Relaxed point defects in ZnCuGaSe3 (I-42d)

Each is one defect in a periodic cell, named by the atoms that it adds and removes. Nearby atoms may have rearranged, and its site needn't be the most stable one. Unless it was free, the lattice is the bulk crystal's, which may come from another functional.

Ga in place of one Zn atom (Cu16Ga17Se48Zn15, charge -1), loosely relaxed in r2SCAN:
96
Lattice="0 11.2573 0 11.2573 5.6287 0 2.8143 -2.8143 -16.7455" pbc="T T T"
Zn 5.626 0.014 -16.732
Zn 8.475 2.785 -16.698
Zn 14.042 2.844 -16.711
Se 4.211 1.413 -15.31
Se 9.89 1.378 -15.295
Se 12.624 4.256 -15.307
Se 9.825 7.058 -15.318
Se 7.032 9.843 -15.315
Se 12.685 9.822 -15.32
Se 4.074 7.163 -15.166
Se 7.165 4.048 -15.125
Cu 2.809 0.006 -13.949
Ga 5.663 2.733 -13.866
Ga 11.265 2.818 -13.91
Cu 2.789 5.598 -13.925
Cu 8.47 5.639 -13.922
Ga 11.254 8.447 -13.929
Ga 5.57 8.492 -13.897
Cu 8.446 11.25 -13.946
Se 4.198 4.2 -12.561
Se 7.045 7.047 -12.573
Se 12.691 7.036 -12.556
Se 7.074 1.328 -12.485
Se 9.826 4.223 -12.53
Se 9.812 9.847 -12.544
Se 4.165 9.893 -12.508
Se 12.686 12.653 -12.535
Cu 2.816 2.809 -11.18
Cu 8.443 2.799 -11.175
Ga 5.629 5.624 -11.207
Ga 11.269 5.615 -11.177
Cu 2.802 8.438 -11.168
Cu 8.429 8.434 -11.182
Ga 11.239 11.266 -11.172
Ga 5.614 11.235 -11.117
Se 4.184 1.408 -9.774
Se 7.043 4.224 -9.819
Se 12.674 4.211 -9.772
Se 4.219 7.035 -9.812
Se 9.841 7.03 -9.819
Se 7.044 9.815 -9.765
Se 12.676 9.855 -9.814
Se 9.827 12.659 -9.776
Zn 5.611 2.826 -8.396
Zn 2.812 5.645 -8.398
Zn 8.44 5.632 -8.399
Zn 11.27 8.428 -8.406
Zn 8.435 11.24 -8.363
Zn 2.814 -0.019 -8.342
Zn 5.625 8.417 -8.345
Zn 11.245 14.069 -8.344
Se 1.403 1.395 -6.953
Se 9.823 4.23 -6.951
Se 4.216 4.251 -6.969
Se 9.886 9.852 -6.978
Se 7.006 12.657 -6.978
Se 1.416 7.028 -6.938
Se 7.053 7.014 -6.942
Se 4.221 9.84 -6.925
Ga 2.819 2.825 -5.583
Ga 8.392 2.817 -5.586
Cu 5.619 5.625 -5.578
Cu 11.253 5.616 -5.594
Ga 8.497 8.439 -5.593
Cu 5.632 11.261 -5.577
Cu 11.256 11.251 -5.577
Ga 2.811 8.438 -5.536
Se 7.095 9.882 -4.261
Se 9.804 12.638 -4.255
Se 4.222 1.398 -4.214
Se 1.405 4.243 -4.2
Se 7.02 4.264 -4.19
Se 4.237 7.011 -4.186
Se 9.862 6.99 -4.195
Se 1.383 9.872 -4.192
Ga 5.68 8.494 -2.875
Ga 11.215 14.027 -2.854
Ga 5.627 2.818 -2.81
Cu 2.825 5.615 -2.818
Cu 8.435 5.634 -2.804
Ga 11.251 8.442 -2.817
Cu 2.767 11.31 -2.845
Cu 8.436 11.269 -2.823
Se 4.402 10.059 -1.653
Se 1.285 6.934 -1.549
Se 9.801 9.831 -1.453
Se 9.877 15.51 -1.45
Se 1.394 1.409 -1.418
Se 4.232 4.238 -1.422
Se 7.001 7.026 -1.444
Se 7.091 12.714 -1.436
Zn 8.398 8.444 -0.013
Ga 2.909 8.484 -0.001
Zn 11.226 11.215 -0.042
Zn 5.67 11.31 -0.037
Zn 8.5 14.108 0.001

Cu in place of one Zn atom (Cu37Ga36Se108Zn35, charge -1), relaxed in r2SCAN:
216
Lattice="16.886 0 0 0 16.886 0 8.443 8.443 16.7455" pbc="T T T"
Zn 16.881 0.002 -0.001
Zn 8.433 2.83 0.004
Zn 14.066 2.82 0.005
Zn 16.88 5.635 0.003
Zn 11.22 5.661 0.029
Zn 2.832 8.448 0.003
Cu 8.442 8.444 -0.001
Zn 5.653 11.223 0.032
Zn 16.883 11.257 0.002
Zn 2.818 14.067 0.005
Se 4.226 1.403 1.432
Se 9.851 1.404 1.429
Se 15.482 1.402 1.431
Se 1.4 4.226 1.427
Se 7.029 4.238 1.431
Se 12.654 4.227 1.425
Se 4.24 7.032 1.429
Se 15.478 7.035 1.431
Se 9.833 7.068 1.41
Se 7.054 9.821 1.407
Se 1.402 9.853 1.43
Se 12.647 9.853 1.429
Se 4.228 12.659 1.428
Se 9.856 12.651 1.43
Se 15.481 12.661 1.43
Se 1.398 15.484 1.428
Se 7.031 15.479 1.423
Se 12.655 15.482 1.428
Cu 5.635 2.82 2.789
Cu 11.257 2.816 2.791
Cu 16.885 2.816 2.792
Ga 2.823 5.635 2.805
Ga 14.062 5.626 2.815
Ga 8.483 5.655 2.785
Cu 11.241 8.428 2.787
Cu 16.886 8.442 2.793
Cu 5.648 8.458 2.783
Ga 8.404 11.233 2.786
Ga 14.061 11.248 2.81
Ga 2.819 11.255 2.816
Cu 5.63 14.07 2.792
Cu 11.251 14.066 2.789
Cu 16.887 14.07 2.792
Ga 2.812 16.884 2.817
Ga 8.439 16.883 2.815
Ga 14.066 16.882 2.817
Se 4.262 4.225 4.183
Se 9.89 4.22 4.188
Se 15.516 4.223 4.185
Se 7.01 7.033 4.177
Se 12.629 7.039 4.187
Se 18.263 7.038 4.185
Se 4.264 9.85 4.183
Se 9.88 9.856 4.177
Se 15.517 9.853 4.186
Se 7.001 12.671 4.189
Se 12.628 12.666 4.186
Se 18.262 12.668 4.187
Se 4.26 15.481 4.184
Se 9.889 15.481 4.185
Se 15.517 15.479 4.184
Se 7.002 18.296 4.187
Se 12.631 18.297 4.186
Se 18.259 18.298 4.186
Ga 8.454 2.821 5.549
Ga 8.446 8.445 5.534
Ga 14.076 8.441 5.55
Ga 2.822 8.451 5.549
Ga 8.442 14.073 5.548
Ga 2.823 2.822 5.551
Ga 14.078 2.818 5.555
Cu 5.639 5.635 5.573
Cu 11.259 5.63 5.579
Cu 16.89 5.631 5.577
Cu 5.631 11.26 5.578
Cu 11.251 11.255 5.573
Cu 16.889 11.26 5.579
Ga 2.82 14.075 5.554
Ga 14.074 14.071 5.551
Cu 5.631 16.889 5.579
Cu 11.259 16.888 5.579
Cu 16.888 16.888 5.578
Se 7.029 4.214 6.941
Se 12.659 4.216 6.944
Se 18.285 4.215 6.942
Se 4.229 7.038 6.938
Se 9.854 7.04 6.939
Se 15.489 7.037 6.942
Se 7.029 9.842 6.939
Se 12.655 9.843 6.937
Se 18.285 9.845 6.942
Se 4.228 12.667 6.943
Se 9.856 12.668 6.94
Se 15.487 12.668 6.942
Se 7.029 15.476 6.943
Se 12.658 15.473 6.942
Se 18.285 15.474 6.943
Se 4.228 18.297 6.942
Se 9.858 18.295 6.943
Se 15.487 18.295 6.943
Zn 8.441 5.629 8.368
Zn 14.072 5.627 8.374
Zn 19.698 5.63 8.369
Zn 5.629 8.441 8.369
Zn 11.254 8.439 8.367
Zn 16.885 8.441 8.371
Zn 8.436 11.256 8.366
Zn 14.064 11.254 8.366
Zn 19.693 11.26 8.374
Zn 5.627 14.073 8.373
Zn 11.254 14.068 8.37
Zn 16.883 14.073 8.377
Zn 8.44 16.887 8.372
Zn 14.071 16.883 8.376
Zn 19.695 16.889 8.376
Zn 5.631 19.698 8.374
Zn 11.259 19.695 8.374
Zn 16.888 19.696 8.377
Se 7.03 7.04 9.803
Se 12.657 7.04 9.802
Se 18.288 7.042 9.801
Se 9.851 9.843 9.799
Se 15.479 9.841 9.797
Se 21.111 9.844 9.799
Se 7.028 12.668 9.803
Se 12.658 12.666 9.802
Se 18.285 12.669 9.807
Se 9.851 15.471 9.799
Se 15.485 15.475 9.805
Se 21.112 15.473 9.801
Se 7.03 18.296 9.804
Se 12.657 18.295 9.806
Se 18.286 18.296 9.807
Se 9.854 21.101 9.8
Se 15.483 21.099 9.803
Se 21.111 21.102 9.799
Cu 8.441 8.443 11.165
Cu 14.07 8.442 11.164
Cu 19.699 8.444 11.164
Ga 11.253 11.253 11.192
Ga 16.875 11.255 11.195
Ga 22.506 11.258 11.195
Cu 8.44 14.072 11.164
Cu 14.069 14.072 11.164
Cu 19.695 14.079 11.169
Ga 11.258 16.874 11.199
Ga 16.884 16.885 11.215
Ga 22.506 16.889 11.2
Cu 8.441 19.7 11.164
Cu 14.074 19.692 11.17
Cu 19.7 19.7 11.166
Ga 11.259 22.507 11.194
Ga 16.889 22.509 11.195
Ga 22.512 22.511 11.193
Se 9.852 7.073 12.557
Se 15.478 7.071 12.557
Se 21.108 7.074 12.556
Se 7.039 9.819 12.559
Se 12.668 9.817 12.558
Se 18.296 9.817 12.558
Se 9.85 12.703 12.559
Se 15.477 12.704 12.559
Se 21.104 12.705 12.56
Se 7.04 15.446 12.56
Se 12.664 15.442 12.557
Se 18.302 15.452 12.567
Se 9.85 18.331 12.557
Se 15.472 18.323 12.568
Se 21.108 18.332 12.557
Se 7.041 21.074 12.56
Se 12.67 21.07 12.56
Se 18.298 21.073 12.56
Ga 8.444 11.266 13.931
Ga 14.072 11.268 13.932
Ga 19.692 11.27 13.938
Ga 8.447 16.891 13.934
Ga 8.448 22.518 13.93
Ga 14.084 22.508 13.938
Ga 19.706 22.515 13.93
Cu 11.26 8.445 13.951
Cu 16.886 8.445 13.95
Cu 22.515 8.446 13.951
Cu 11.26 14.074 13.954
Cu 16.873 14.089 13.958
Cu 22.51 14.08 13.954
Ga 14.098 16.85 13.963
Ga 19.674 16.928 13.964
Cu 11.264 19.696 13.954
Cu 16.905 19.687 13.958
Cu 22.515 19.701 13.951
Se 9.845 9.842 15.314
Se 15.475 9.844 15.315
Se 21.103 9.845 15.314
Se 12.669 12.675 15.321
Se 18.291 12.68 15.316
Se 23.923 12.676 15.316
Se 9.849 15.474 15.32
Se 15.512 15.496 15.335
Se 21.09 15.469 15.313
Se 12.676 18.3 15.315
Se 18.262 18.281 15.339
Se 23.923 18.3 15.319
Se 9.848 21.098 15.314
Se 15.475 21.087 15.315
Se 21.104 21.099 15.314
Se 12.666 23.927 15.314
Se 18.294 23.929 15.313
Se 23.924 23.931 15.314
Zn 14.069 8.443 16.743
Zn 19.693 8.445 16.743
Zn 11.259 11.259 16.742
Zn 14.107 14.104 16.714
Zn 22.493 16.882 16.74
Zn 19.67 19.675 16.715
Zn 16.89 22.495 16.742
Zn 22.508 22.511 16.738

One Cu vacancy (Cu35Ga36Se108Zn36, charge -1), relaxed in r2SCAN:
215
Lattice="16.886 0 0 0 16.886 0 8.443 8.443 16.7455" pbc="T T T"
Zn 5.62 0.006 0.006
Zn 2.817 2.815 0.013
Zn 8.443 2.812 0
Zn 14.084 2.802 0.022
Zn 0.005 5.623 0.013
Zn 5.624 5.633 0
Zn 11.262 5.629 0.007
Zn 2.811 8.448 0.005
Zn 8.442 8.443 0.003
Zn 14.075 8.44 0.004
Zn 5.619 11.264 0.003
Zn 11.255 11.259 0.001
Zn 16.878 11.269 0.013
Zn 2.798 14.088 0.018
Zn 14.073 14.078 0.015
Zn 11.262 16.887 0.01
Zn 16.889 16.892 0.03
Se 4.227 1.403 1.433
Se 9.853 1.404 1.432
Se 1.395 4.213 1.444
Se 7.027 4.225 1.426
Se 12.661 4.227 1.431
Se 4.221 7.029 1.431
Se 9.854 7.03 1.433
Se 15.482 7.026 1.436
Se 1.403 9.862 1.434
Se 7.027 9.856 1.428
Se 12.661 9.857 1.427
Se 4.222 12.662 1.431
Se 9.853 12.66 1.43
Se 15.487 12.67 1.446
Se 7.027 15.481 1.427
Se 12.657 15.484 1.432
Se 15.484 1.397 1.454
Se 1.399 15.488 1.453
Cu 5.627 2.813 2.794
Cu 11.263 2.812 2.793
Cu 16.931 2.768 2.845
Ga 2.811 5.618 2.824
Ga 8.439 5.623 2.82
Ga 14.083 5.61 2.838
Cu 5.626 8.442 2.79
Cu 11.26 8.443 2.79
Cu 16.886 8.444 2.791
Ga 2.801 11.277 2.836
Ga 8.439 11.257 2.821
Ga 14.066 11.265 2.825
Cu 5.623 14.074 2.794
Cu 11.259 14.072 2.794
Cu 16.837 14.118 2.845
Ga 8.439 16.882 2.821
Ga 14.093 16.844 2.859
Ga 2.792 16.924 2.855
Se 4.261 4.224 4.186
Se 9.889 4.222 4.182
Se 15.517 4.202 4.194
Se 7 7.04 4.186
Se 12.633 7.039 4.184
Se 18.257 7.039 4.187
Se 4.258 9.853 4.181
Se 9.889 9.85 4.184
Se 15.518 9.852 4.185
Se 7.001 12.669 4.185
Se 12.626 12.665 4.19
Se 18.256 12.686 4.194
Se 4.251 15.474 4.183
Se 9.89 15.481 4.188
Se 7.001 18.293 4.188
Se 12.636 18.299 4.182
Se 15.54 15.54 4.261
Se 18.233 18.233 4.258
Ga 2.795 2.787 5.514
Ga 14.096 14.1 5.522
Ga 8.449 2.813 5.554
Cu 5.629 5.63 5.577
Cu 11.26 5.631 5.575
Cu 16.889 5.618 5.577
Ga 2.817 8.448 5.551
Ga 8.448 8.446 5.553
Ga 14.078 8.446 5.554
Cu 5.63 11.259 5.576
Cu 11.259 11.258 5.58
Cu 16.885 11.271 5.579
Ga 8.448 14.076 5.556
Ga 19.68 14.108 5.597
Cu 5.619 16.885 5.576
Cu 11.273 16.888 5.577
Ga 14.093 19.665 5.596
Se 7.028 4.216 6.939
Se 12.65 4.218 6.937
Se 18.288 4.202 6.934
Se 4.227 7.038 6.939
Se 9.858 7.038 6.94
Se 15.487 7.035 6.936
Se 7.028 9.845 6.94
Se 12.658 9.845 6.944
Se 18.281 9.845 6.937
Se 4.23 12.662 6.937
Se 9.858 12.666 6.944
Se 15.486 12.682 6.942
Se 7.027 15.476 6.939
Se 12.666 15.475 6.944
Se 18.236 15.524 6.866
Se 15.537 18.247 6.865
Se 4.221 18.295 6.936
Se 9.858 18.291 6.94
Zn 16.934 14.114 8.329
Zn 19.658 16.845 8.317
Zn 14.117 16.931 8.325
Zn 16.842 19.66 8.321
Zn 8.439 5.625 8.367
Zn 14.068 5.617 8.363
Zn 19.688 5.612 8.351
Zn 5.625 8.439 8.368
Zn 11.26 8.438 8.371
Zn 16.884 8.438 8.368
Zn 8.438 11.259 8.37
Zn 14.08 11.271 8.358
Zn 19.695 11.264 8.365
Zn 5.617 14.07 8.365
Zn 11.269 14.08 8.363
Zn 8.438 16.885 8.37
Zn 5.615 19.688 8.354
Zn 11.265 19.695 8.368
Se 7.029 7.038 9.801
Se 12.661 7.035 9.802
Se 18.29 7.035 9.798
Se 9.853 9.842 9.799
Se 15.481 9.844 9.797
Se 21.109 9.844 9.798
Se 7.026 12.671 9.8
Se 12.66 12.67 9.803
Se 18.287 12.676 9.795
Se 9.854 15.469 9.8
Se 15.485 15.473 9.787
Se 21.103 15.474 9.79
Se 7.027 18.3 9.8
Se 12.668 18.295 9.795
Se 18.289 18.3 9.783
Se 9.854 21.097 9.798
Se 15.485 21.094 9.791
Se 21.11 21.099 9.797
Cu 8.441 8.442 11.164
Cu 14.071 8.442 11.163
Cu 19.697 8.441 11.163
Ga 11.258 11.256 11.186
Ga 16.889 11.261 11.178
Ga 22.512 11.252 11.189
Cu 8.44 14.071 11.164
Cu 14.078 14.079 11.157
Cu 19.7 14.073 11.161
Ga 11.265 16.885 11.178
Ga 16.89 16.887 11.163
Ga 22.504 16.879 11.179
Cu 8.441 19.699 11.165
Cu 14.073 19.7 11.161
Cu 19.693 19.693 11.156
Ga 11.253 22.51 11.19
Ga 16.88 22.504 11.18
Ga 22.508 22.506 11.188
Se 9.849 7.073 12.559
Se 15.481 7.071 12.555
Se 21.108 7.073 12.557
Se 7.04 9.816 12.561
Se 12.668 9.816 12.558
Se 18.296 9.818 12.557
Se 9.85 12.701 12.558
Se 15.481 12.703 12.554
Se 21.109 12.702 12.556
Se 7.036 15.447 12.557
Se 12.669 15.445 12.556
Se 18.294 15.447 12.554
Se 9.854 18.328 12.554
Se 15.485 18.328 12.552
Se 21.108 18.331 12.555
Se 7.039 21.074 12.561
Se 12.667 21.072 12.557
Se 18.297 21.072 12.557
Ga 8.449 11.26 13.935
Ga 14.077 11.264 13.926
Ga 19.707 11.26 13.929
Cu 16.89 14.074 13.95
Ga 8.447 16.891 13.927
Ga 14.078 16.893 13.921
Ga 19.701 16.888 13.921
Cu 16.887 19.701 13.95
Ga 8.442 22.522 13.936
Ga 14.07 22.522 13.928
Ga 19.703 22.517 13.928
Cu 11.258 8.446 13.953
Cu 16.888 8.444 13.95
Cu 22.516 8.444 13.954
Cu 11.259 14.076 13.951
Cu 22.518 14.071 13.953
Cu 11.257 19.703 13.952
Cu 22.514 19.701 13.953
Se 9.848 9.842 15.321
Se 15.473 9.841 15.313
Se 21.106 9.845 15.318
Se 12.667 12.673 15.316
Se 18.3 12.673 15.317
Se 23.926 12.671 15.321
Se 9.845 15.471 15.318
Se 15.475 15.473 15.313
Se 21.104 15.473 15.314
Se 12.668 18.3 15.313
Se 18.297 18.3 15.315
Se 23.928 18.303 15.318
Se 9.846 21.103 15.319
Se 15.472 21.1 15.313
Se 21.107 21.103 15.319
Se 12.665 23.929 15.317
Se 18.3 23.932 15.316
Se 23.929 23.936 15.323
Zn 16.884 22.516 16.744
